Relaxed point defects in Bi4In7TlS18 (Pm)

Each is one defect in a periodic cell, named by the atoms that it adds and removes. Nearby atoms may have rearranged, and its site needn't be the most stable one. Unless it was free, the lattice is the bulk crystal's, which may come from another functional.

One S vacancy (Bi12In21S53Tl3), relaxed in HSE06+D3(BJ):
89
Lattice="10.9398 0 0.0001 0 11.6868 0 -1.1407 0 15.893" pbc="T T T"
S 9.963 5.838 0.916
S 9.963 9.744 0.916
S 10.01 1.948 0.974
S 6.355 1.948 1.245
In 7.961 3.9 1.241
S 6.352 5.852 1.239
In 7.98 7.791 1.239
S 6.352 9.731 1.239
In 7.961 11.682 1.241
S 2.865 5.86 1.316
S 2.865 9.723 1.316
S 2.842 1.948 1.365
Bi 1.028 3.908 1.742
Bi 1.039 7.791 1.687
Bi 1.028 11.675 1.742
In 4.951 1.948 3.234
In 4.975 5.861 3.241
In 4.975 9.721 3.241
S 9.093 3.908 3.452
S 9.105 7.791 3.455
S 9.093 11.675 3.452
S 3.764 3.916 4.119
S 3.764 11.667 4.119
S 3.755 7.791 4.158
S 0.668 1.948 4.963
In 9.027 1.948 5.031
S 0.709 5.857 4.98
S 0.709 9.726 4.98
In 9.048 5.851 5.053
In 9.048 9.731 5.053
S 6.506 1.948 5.329
S 6.52 5.86 5.351
S 6.52 9.723 5.351
In 5.134 3.922 6.365
In 5.096 7.791 6.43
In 5.134 11.66 6.365
Bi 1.013 -0.001 6.753
Bi 1.013 3.897 6.753
Bi 1.02 7.791 6.776
S 9.311 3.904 6.92
S 9.332 7.791 6.942
S 9.311 11.678 6.92
S 3.438 1.948 6.973
S 3.541 5.822 7.242
S 3.541 9.76 7.242
S 6.178 0.114 8.684
S 6.178 3.782 8.684
S 6.237 7.791 8.684
S 0.435 1.948 8.978
S 0.41 5.828 9.003
S 0.41 9.754 9.003
Bi 8.735 1.948 9.1
In 4.374 1.948 9.214
Bi 8.726 5.843 9.196
Bi 8.726 9.74 9.196
In 4.656 5.808 9.509
In 4.656 9.774 9.509
S 3.245 0.065 10.481
S 3.245 3.83 10.481
S 3.264 7.791 10.49
In 0.727 0.031 10.871
S 9.053 0.04 10.949
In 0.727 3.865 10.871
S 9.053 3.856 10.949
In 0.755 7.791 10.858
S 9.088 7.791 10.971
S 6.034 5.698 11.72
S 6.034 9.884 11.72
S 0.757 5.831 12.449
S 0.757 9.751 12.449
S 0.753 1.948 12.505
Tl 5.043 0.451 12.581
Tl 5.043 3.444 12.581
Tl 4.907 7.791 12.625
Bi 8.929 5.843 14.233
Bi 8.929 9.74 14.233
Bi 9.02 1.948 14.297
S 3.576 0.005 14.643
S 7.118 0.042 14.586
S 3.576 3.891 14.643
S 7.118 3.853 14.586
In 1.969 5.81 14.628
S 7.099 7.791 14.576
In 1.969 9.772 14.628
In 2.001 1.948 14.696
S 3.538 7.791 14.68
S -0.042 7.791 15
S -0.017 3.91 15.052
S -0.017 11.673 15.052
